Relaxed structures: P63/mmc Ti(10-10) on P63mc MgTe(10-10)

5 cells of Ti(10-10) on 2 of MgTe(10-10), with [0001] along [1-210]; the film is strained by +1.5% and −1.8% in the plane and −0.2% along its normal. The learned potential PET-MAD placed the film on the substrate, for up to three pairs of terminations. DFT then relaxed up to 6 Å on each side of the interface, with the rest of the substrate held and the rest of the film rigid, and the same atoms of each slab alone.

The interface (Mg20Te20Ti50), relaxed in r2SCAN+rVV10:
90
Lattice="4.5544 0 0 0 14.8723 0 0 0 43.2" pbc="T T F"
Te 4.552 4.424 6.779
Te 4.552 11.861 6.779
Mg 0.001 6.939 7.638
Mg 0.001 14.375 7.638
Mg 2.276 3.749 8.202
Mg 2.276 11.185 8.202
Te 2.28 0.881 8.336
Te 2.28 8.317 8.336
Te 2.277 4.636 10.906
Te 2.277 12.072 10.906
Mg 2.276 7.42 10.997
Mg 2.276 14.856 10.997
Te 0 0.947 12.251
Mg 0 3.738 12.251
Te 0 8.383 12.251
Mg 0 11.174 12.251
Mg 0 0.02 14.88
Te 0 4.665 14.88
Mg 0 7.456 14.88
Te 0 12.101 14.88
Te 2.277 0.947 16.195
Mg 2.277 3.738 16.195
Te 2.277 8.383 16.195
Mg 2.277 11.174 16.195
Mg 2.277 0.02 18.825
Te 2.277 4.665 18.825
Mg 2.277 7.456 18.825
Te 2.277 12.101 18.825
Mg 0 10.974 19.98
Te 0.001 1.004 20.065
Mg 0 3.758 20.074
Te 4.554 8.221 20.306
Te 4.548 12.183 22.457
Mg 0.009 0.026 22.634
Te 4.532 4.561 22.749
Mg 4.541 7.624 23.167
Mg 2.272 12.678 23.941
Te 2.288 0.938 24.082
Te 2.263 9.438 24.09
Mg 2.255 5.173 24.17
Ti 4.529 3.369 25.549
Ti 0.007 0.137 25.844
Ti 4.54 8.987 25.805
Ti 4.551 12.23 25.751
Ti 4.534 6.034 25.859
Ti 2.26 7.629 26.424
Ti 2.267 10.739 26.518
Ti 2.276 13.779 26.534
Ti 2.242 1.909 26.612
Ti 2.255 4.678 26.789
Ti 4.533 1.6 28.22
Ti 4.537 7.443 28.214
Ti 4.54 10.499 28.193
Ti 4.543 13.435 28.24
Ti 4.536 4.464 28.305
Ti 2.26 0.134 29.02
Ti 2.262 9.029 28.963
Ti 2.264 12.003 29.042
Ti 2.26 6.068 29.089
Ti 2.259 3.047 29.174
Ti 4.538 0.077 30.782
Ti 4.538 3.051 30.782
Ti 4.538 6.025 30.782
Ti 4.538 9 30.782
Ti 4.538 11.974 30.782
Ti 2.263 1.569 31.594
Ti 2.263 4.544 31.594
Ti 2.263 7.518 31.594
Ti 2.263 10.493 31.594
Ti 2.263 13.467 31.594
Ti 4.532 1.554 33.306
Ti 4.532 4.529 33.306
Ti 4.532 7.503 33.306
Ti 4.532 10.478 33.306
Ti 4.532 13.452 33.306
Ti 2.254 0.074 34.088
Ti 2.254 3.049 34.088
Ti 2.254 6.023 34.088
Ti 2.254 8.998 34.088
Ti 2.254 11.972 34.088
Ti 4.533 0.053 35.71
Ti 4.533 3.027 35.71
Ti 4.533 6.002 35.71
Ti 4.533 8.976 35.71
Ti 4.533 11.951 35.71
Ti 2.254 1.55 36.49
Ti 2.254 4.524 36.49
Ti 2.254 7.499 36.49
Ti 2.254 10.473 36.49
Ti 2.254 13.447 36.49

The strained slab of P63/mmc Ti(10-10) alone (Ti50), relaxed in r2SCAN+rVV10:
50
Lattice="4.5544 0 0 0 14.8723 0 0 0 24" pbc="T T F"
Ti 4.54 0.022 6.602
Ti 4.54 2.995 6.603
Ti 4.54 5.969 6.602
Ti 4.54 8.946 6.602
Ti 4.54 11.917 6.602
Ti 2.263 1.519 7.405
Ti 2.264 4.493 7.405
Ti 2.263 7.468 7.406
Ti 2.263 10.442 7.405
Ti 2.263 13.417 7.406
Ti 4.54 1.487 9.067
Ti 4.541 4.462 9.067
Ti 4.54 7.436 9.067
Ti 4.54 10.411 9.067
Ti 4.541 13.385 9.067
Ti 2.264 0.012 9.871
Ti 2.264 2.986 9.871
Ti 2.264 5.96 9.871
Ti 2.264 8.935 9.871
Ti 2.264 11.909 9.871
Ti 4.542 0 11.591
Ti 4.542 2.974 11.591
Ti 4.542 5.949 11.591
Ti 4.542 8.923 11.591
Ti 4.542 11.898 11.591
Ti 2.266 1.492 12.402
Ti 2.266 4.467 12.402
Ti 2.266 7.441 12.402
Ti 2.266 10.416 12.402
Ti 2.266 13.39 12.402
Ti 4.535 1.477 14.115
Ti 4.535 4.452 14.115
Ti 4.535 7.426 14.115
Ti 4.535 10.401 14.115
Ti 4.535 13.375 14.115
Ti 2.258 2.972 14.896
Ti 2.258 5.947 14.896
Ti 2.258 8.921 14.896
Ti 2.258 11.896 14.896
Ti 2.258 14.87 14.896
Ti 4.537 2.951 16.519
Ti 4.537 5.925 16.519
Ti 4.537 8.9 16.519
Ti 4.537 11.874 16.519
Ti 4.537 14.848 16.519
Ti 2.258 1.473 17.298
Ti 2.258 4.447 17.298
Ti 2.258 7.422 17.298
Ti 2.258 10.396 17.298
Ti 2.258 13.371 17.298
